Relaxed structures from a DFT study of Ti at the Σ3 (112)[1-10] symmetric tilt grain boundary in fcc Rh

They can include metastable forms and reference structures, such as a clean host or a free molecule. Learned potentials proposed many of the starting structures, and made any amorphous part.

A slab (Rh127Ti), relaxed in r2SCAN with the first 24 atoms held:
128
Lattice="5.3749 6.5829 0 -5.3749 6.5829 0 0 0 36.99" pbc="T T F"
Rh -4.706 7.118 16.522
Rh -2.018 7.118 16.522
Rh 0.669 7.118 16.522
Rh 3.356 7.118 16.522
Rh -0.675 2.756 17.149
Rh 2.013 2.756 17.149
Rh -0.675 9.339 17.149
Rh 2.013 9.339 17.149
Rh -2.019 4.884 17.958
Rh 0.669 4.884 17.958
Rh 3.357 4.884 17.958
Rh 0.669 11.467 17.958
Rh 0.669 1.593 19.028
Rh -2.018 8.175 19.028
Rh 0.669 8.175 19.028
Rh 3.356 8.175 19.028
Rh -3.362 6.047 19.837
Rh -0.675 6.047 19.837
Rh 2.013 6.048 19.837
Rh 4.7 6.047 19.837
Rh -2.019 3.826 20.464
Rh 0.669 3.826 20.464
Rh -2.018 10.409 20.464
Rh 0.669 10.409 20.464
Rh -3.363 5.005 6.497
Rh -0.675 5.005 6.497
Rh 2.012 5.005 6.497
Rh -0.675 11.588 6.497
Rh -4.708 7.146 7.215
Rh -2.021 7.146 7.215
Rh 0.667 7.146 7.215
Rh 3.354 7.146 7.215
Rh -0.676 2.737 7.86
Rh 2.012 2.737 7.86
Rh -0.676 9.32 7.86
Rh 2.012 9.32 7.86
Rh -2.019 4.942 8.713
Rh 0.668 4.941 8.714
Rh 3.356 4.942 8.714
Rh 0.668 11.524 8.714
Rh -3.364 7.164 9.509
Rh -0.676 7.164 9.509
Rh 2.011 7.164 9.509
Rh 4.699 7.164 9.509
Rh -2.019 2.763 10.22
Rh 0.669 2.763 10.22
Rh -2.019 9.345 10.22
Rh 0.669 9.345 10.22
Rh -3.362 4.944 11.012
Rh -0.675 4.944 11.012
Rh 2.013 4.944 11.012
Rh -0.675 11.526 11.012
Rh -4.706 7.136 11.808
Rh -2.019 7.136 11.808
Rh 0.669 7.136 11.808
Rh 3.356 7.136 11.808
Rh -0.675 2.758 12.543
Rh 2.013 2.758 12.543
Rh -0.675 9.341 12.543
Rh 2.013 9.341 12.543
Rh -2.019 4.954 13.348
Rh 0.669 4.954 13.348
Rh 3.356 4.954 13.348
Rh 0.669 11.537 13.348
Rh -3.362 7.141 14.149
Rh -0.675 7.141 14.149
Rh 2.013 7.141 14.149
Rh 4.7 7.141 14.149
Rh -2.018 2.743 14.848
Rh 0.669 2.743 14.849
Rh -2.018 9.326 14.848
Rh 0.669 9.326 14.849
Rh -3.362 4.951 15.678
Rh -0.675 4.951 15.678
Rh 2.013 4.951 15.678
Rh -0.675 11.534 15.678
Rh -0.674 1.658 21.309
Rh -3.361 8.242 21.305
Rh -0.676 8.242 21.304
Rh 2.011 8.241 21.309
Rh -4.704 6.03 22.137
Rh -2.019 6.037 22.14
Rh 0.667 6.03 22.137
Rh 3.356 6.034 22.142
Rh 2.013 3.846 22.84
Rh -0.676 3.85 22.837
Rh -0.675 10.429 22.84
Rh 2.014 10.433 22.837
Rh 0.662 1.662 23.621
Rh -2.019 8.243 23.643
Rh 0.674 8.245 23.621
Rh 3.356 8.244 23.642
Rh -3.358 6.049 24.447
Rh -0.679 6.049 24.447
Rh 2.008 6.046 24.449
Rh 4.705 6.046 24.449
Rh -2.018 3.824 25.17
Rh 0.67 3.842 25.183
Rh -2.018 10.412 25.187
Rh 0.668 10.425 25.184
Rh -0.674 1.647 25.979
Rh -3.357 8.233 25.981
Rh -0.68 8.233 25.981
Rh 2.011 8.23 25.979
Rh 3.355 6.05 26.769
Rh -4.684 6.072 26.76
Rh -2.019 6.069 26.796
Rh 0.647 6.073 26.76
Rh -0.674 3.87 27.473
Rh 2.019 3.856 27.486
Rh -0.684 10.439 27.487
Rh 2.01 10.453 27.473
Rh 0.69 1.645 28.279
Rh 0.647 8.229 28.28
Rh 3.356 8.23 28.278
Ti -2.019 8.274 28.342
Rh -3.369 6.015 29.118
Rh -0.672 6.015 29.118
Rh 1.999 6.023 29.112
Rh 4.709 6.023 29.111
Rh -2.02 3.847 29.755
Rh 0.687 3.822 29.783
Rh -2.02 10.439 29.791
Rh 0.646 10.406 29.784
Rh -0.685 1.698 30.488
Rh -3.353 8.274 30.489
Rh -0.685 8.275 30.49
Rh 2.022 8.282 30.487

A slab (Rh127Ti), relaxed in r2SCAN with the first 24 atoms held:
128
Lattice="5.3749 6.5829 0 -5.3749 6.5829 0 0 0 36.99" pbc="T T F"
Rh -4.706 7.118 16.522
Rh -2.018 7.118 16.522
Rh 0.669 7.118 16.522
Rh 3.356 7.118 16.522
Rh -0.675 2.756 17.149
Rh 2.013 2.756 17.149
Rh -0.675 9.339 17.149
Rh 2.013 9.339 17.149
Rh -2.019 4.884 17.958
Rh 0.669 4.884 17.958
Rh 3.357 4.884 17.958
Rh 0.669 11.467 17.958
Rh 0.669 1.593 19.028
Rh -2.018 8.175 19.028
Rh 0.669 8.175 19.028
Rh 3.356 8.175 19.028
Rh -3.362 6.047 19.837
Rh -0.675 6.047 19.837
Rh 2.013 6.048 19.837
Rh 4.7 6.047 19.837
Rh -2.019 3.826 20.464
Rh 0.669 3.826 20.464
Rh -2.018 10.409 20.464
Rh 0.669 10.409 20.464
Rh -3.363 5.001 6.496
Rh -0.676 5.001 6.496
Rh 2.012 5.001 6.496
Rh -0.676 11.584 6.496
Rh -4.708 7.143 7.215
Rh -2.021 7.143 7.215
Rh 0.667 7.143 7.215
Rh 3.354 7.143 7.215
Rh -0.676 2.734 7.86
Rh 2.011 2.734 7.86
Rh -0.676 9.317 7.86
Rh 2.011 9.317 7.86
Rh -2.019 4.939 8.713
Rh 0.668 4.939 8.713
Rh 3.355 4.939 8.713
Rh 0.668 11.521 8.713
Rh -3.364 7.162 9.509
Rh -0.676 7.162 9.509
Rh 2.011 7.162 9.509
Rh 4.698 7.162 9.509
Rh -2.019 2.76 10.22
Rh 0.668 2.76 10.22
Rh -2.019 9.343 10.22
Rh 0.669 9.343 10.22
Rh -3.362 4.941 11.011
Rh -0.675 4.941 11.011
Rh 2.013 4.941 11.011
Rh -0.675 11.524 11.011
Rh -4.706 7.133 11.808
Rh -2.019 7.133 11.808
Rh 0.669 7.133 11.808
Rh 3.356 7.133 11.808
Rh -0.675 2.757 12.543
Rh 2.013 2.757 12.543
Rh -0.675 9.339 12.543
Rh 2.013 9.339 12.543
Rh -2.019 4.952 13.348
Rh 0.668 4.952 13.348
Rh 3.356 4.952 13.348
Rh 0.669 11.535 13.348
Rh -3.362 7.14 14.148
Rh -0.675 7.14 14.148
Rh 2.012 7.14 14.148
Rh 4.7 7.14 14.149
Rh -2.019 2.742 14.849
Rh 0.669 2.741 14.849
Rh -2.019 9.325 14.848
Rh 0.669 9.325 14.848
Rh -3.362 4.951 15.678
Rh -0.675 4.951 15.678
Rh 2.012 4.95 15.678
Rh -0.675 11.534 15.679
Rh -0.675 1.656 21.308
Rh -3.364 8.242 21.307
Rh -0.675 8.242 21.306
Rh 2.014 8.242 21.307
Rh -4.708 6.031 22.135
Rh -2.019 6.031 22.134
Rh 0.669 6.031 22.134
Rh 3.358 6.031 22.135
Rh -0.675 3.843 22.842
Rh 2.014 3.844 22.839
Rh -0.675 10.432 22.844
Rh 2.011 10.427 22.84
Rh 0.669 1.657 23.641
Rh -2.018 8.245 23.638
Rh 0.667 8.245 23.638
Rh 3.356 8.239 23.641
Rh -3.35 6.046 24.418
Rh -0.675 6.047 24.442
Rh 2 6.046 24.419
Rh 4.7 6.047 24.451
Rh -2.021 3.84 25.185
Rh 0.672 3.84 25.186
Rh -2.018 10.428 25.183
Rh 0.667 10.428 25.183
Rh -0.675 1.643 25.986
Rh -3.362 8.229 25.977
Rh -0.674 8.216 25.973
Rh 2.012 8.229 25.976
Rh -2.025 6.048 26.76
Rh 0.675 6.048 26.759
Rh -4.723 6.05 26.787
Rh 3.372 6.05 26.789
Rh -0.677 3.875 27.483
Rh 2.032 3.88 27.483
Rh -0.676 10.459 27.495
Rh 1.99 10.463 27.482
Rh 0.667 1.636 28.281
Rh -2.019 8.219 28.273
Rh 0.669 8.219 28.273
Rh 3.356 8.22 28.281
Rh -3.383 6.009 29.112
Rh -0.676 6.016 29.144
Rh 2.03 6.008 29.112
Ti 4.7 6.08 29.189
Rh -2.034 3.849 29.765
Rh 0.68 3.849 29.766
Rh -2.018 10.42 29.782
Rh 0.663 10.421 29.782
Rh -0.676 1.663 30.523
Rh -3.386 8.245 30.499
Rh 2.034 8.245 30.498
Rh -0.675 8.284 30.489
